Relaxed structures from a DFT study of these cases:
- the reaction SiMe3(NHSiMe3) → C6H18NSi2* + H* (by C-H scission; SiMe3(NHSiMe3) = hexamethyldisilazane) on bare Mo(110)
- the reaction SiMe3(NHSiMe3) → SiMe3* + NHSiMe3* (SiMe3(NHSiMe3) = hexamethyldisilazane) on bare Mo(110)
- the reaction SiMe3(NHSiMe3) → hmds* + H* (by N-H scission; SiMe3(NHSiMe3) = hexamethyldisilazane) on bare Mo(110)
- hexamethyldisilazane adsorbed on bare Mo(110)

They can include metastable forms and reference structures, such as a clean host or a free molecule. Learned potentials proposed many of the starting structures, and made any amorphous part.

A slab (C6H19Mo64NSi2), relaxed in r2SCAN+rVV10 with the first 32 atoms held:
92
Lattice="10.8912 0 0 -3.6304 10.2683 0 0 0 30" pbc="T T F"
Mo 0.908 1.284 6
Mo 3.63 1.284 6
Mo 6.353 1.284 6
Mo 9.076 1.284 6
Mo 0 3.851 6
Mo 2.723 3.851 6
Mo 5.446 3.851 6
Mo 8.168 3.851 6
Mo -0.908 6.418 6
Mo 1.815 6.418 6
Mo 4.538 6.418 6
Mo 7.261 6.418 6
Mo -1.815 8.985 6
Mo 0.908 8.985 6
Mo 3.63 8.985 6
Mo 6.353 8.985 6
Mo 0 0 8.223
Mo 2.723 0 8.223
Mo 5.446 0 8.223
Mo 8.168 0 8.223
Mo -0.908 2.567 8.223
Mo 1.815 2.567 8.223
Mo 4.538 2.567 8.223
Mo 7.261 2.567 8.223
Mo -1.815 5.134 8.223
Mo 0.908 5.134 8.223
Mo 3.63 5.134 8.223
Mo 6.353 5.134 8.223
Mo -2.723 7.701 8.223
Mo 0 7.701 8.223
Mo 2.723 7.701 8.223
Mo 5.446 7.701 8.223
Mo 6.353 1.289 10.449
Mo 9.074 1.292 10.45
Mo -0.001 3.842 10.446
Mo 2.718 3.843 10.445
Mo -0.907 6.415 10.437
Mo 7.247 6.427 10.436
Mo -1.811 8.981 10.437
Mo 6.356 8.993 10.443
Mo 0.913 1.275 10.453
Mo 3.638 1.285 10.459
Mo 5.423 3.861 10.459
Mo 8.152 3.863 10.459
Mo 1.844 6.408 10.483
Mo 4.531 6.412 10.468
Mo 0.929 8.973 10.474
Mo 3.632 8.982 10.467
Mo 9.056 5.159 12.528
Mo 0.019 0.029 12.556
Mo 2.709 0.023 12.594
Mo 8.141 0.029 12.579
Mo 7.246 2.538 12.567
Mo 9.964 2.543 12.566
Mo 1.823 2.552 12.594
Mo 4.51 2.556 12.577
Mo 0.901 5.06 12.584
Mo 6.302 5.162 12.647
Mo -2.669 7.721 12.559
Mo -0.018 7.742 12.576
Mo 5.513 7.763 12.597
Mo 1.83 10.243 12.633
Mo 3.632 5.145 12.724
Mo 2.736 7.641 12.729
H 1.422 8.6 13.764
H 5.958 8.735 14.331
H -0.067 4.776 14.377
H 6.818 4.569 14.506
N 3.321 6.218 14.585
H -0.273 6.501 14.957
C 0.268 5.564 15.12
C 5.6 8.146 15.227
C 6.211 5.048 15.325
Si 4.887 6.416 15.381
Si 2.042 5.778 15.721
H 4.867 8.815 15.689
H 5.779 4.176 15.826
H 6.503 8.143 15.847
H 1.906 3.321 15.911
H -0.185 5.107 16.014
H 7.005 5.445 15.968
H 3.473 3.844 16.493
C 2.414 4.1 16.488
H 2.274 8.076 16.683
C 1.759 7.159 16.977
H 0.694 7.397 17.029
C 4.736 6.419 17.282
H 2.047 4.045 17.517
H 4.231 5.561 17.724
H 5.762 6.415 17.661
H 4.262 7.325 17.657
H 2.088 6.894 17.982
